Relaxed crystal structures

CaSc2O4 (Pnma), relaxed in SCAN:
{"group": "Pnma", "cell": {"a": 9.416, "b": 3.132, "c": 11.069}, "sites": [["Ca", "4c", 0.245, 0.25, 0.1527], ["Sc", "4c", 0.0708, 0.25, 0.3877], ["Sc", "4c", 0.08, 0.25, 0.8929], ["O", "4c", 0.0798, 0.25, 0.5755], ["O", "4c", 0.2923, 0.25, 0.8278], ["O", "4c", 0.3763, 0.25, 0.5243], ["O", "4c", 0.4772, 0.25, 0.2837]]}

KSc2F7 (Cmmm), relaxed in r2SCAN:
{"group": "Cmmm", "cell": {"a": 6.525, "b": 10.59, "c": 4.043}, "sites": [["K", "2a", 0, 0, 0], ["Sc", "4j", 0, 0.3068, 0.5], ["F", "2c", 0.5, 0, 0.5], ["F", "4i", 0, 0.2968, 0], ["F", "8q", 0.1893, 0.1444, 0.5]]}

Cs2KScCl6 (Fm-3m), relaxed in r2SCAN:
{"group": "Fm-3m", "cell": {"a": 10.917}, "sites": [["Cs", "8c", 0.25, 0.25, 0.25], ["K", "4a", 0, 0, 0], ["Sc", "4b", 0.5, 0.5, 0.5], ["Cl", "24e", 0.2722, 0, 0]]}

MgSeO3 (Pnma), relaxed in r2SCAN:
{"group": "Pnma", "cell": {"a": 5.933, "b": 7.663, "c": 5.004}, "sites": [["Mg", "4b", 0, 0, 0.5], ["Se", "4c", 0.0225, 0.25, 0.9819], ["O", "4c", 0.0691, 0.25, 0.3208], ["O", "8d", 0.1825, 0.0786, 0.8619]]}
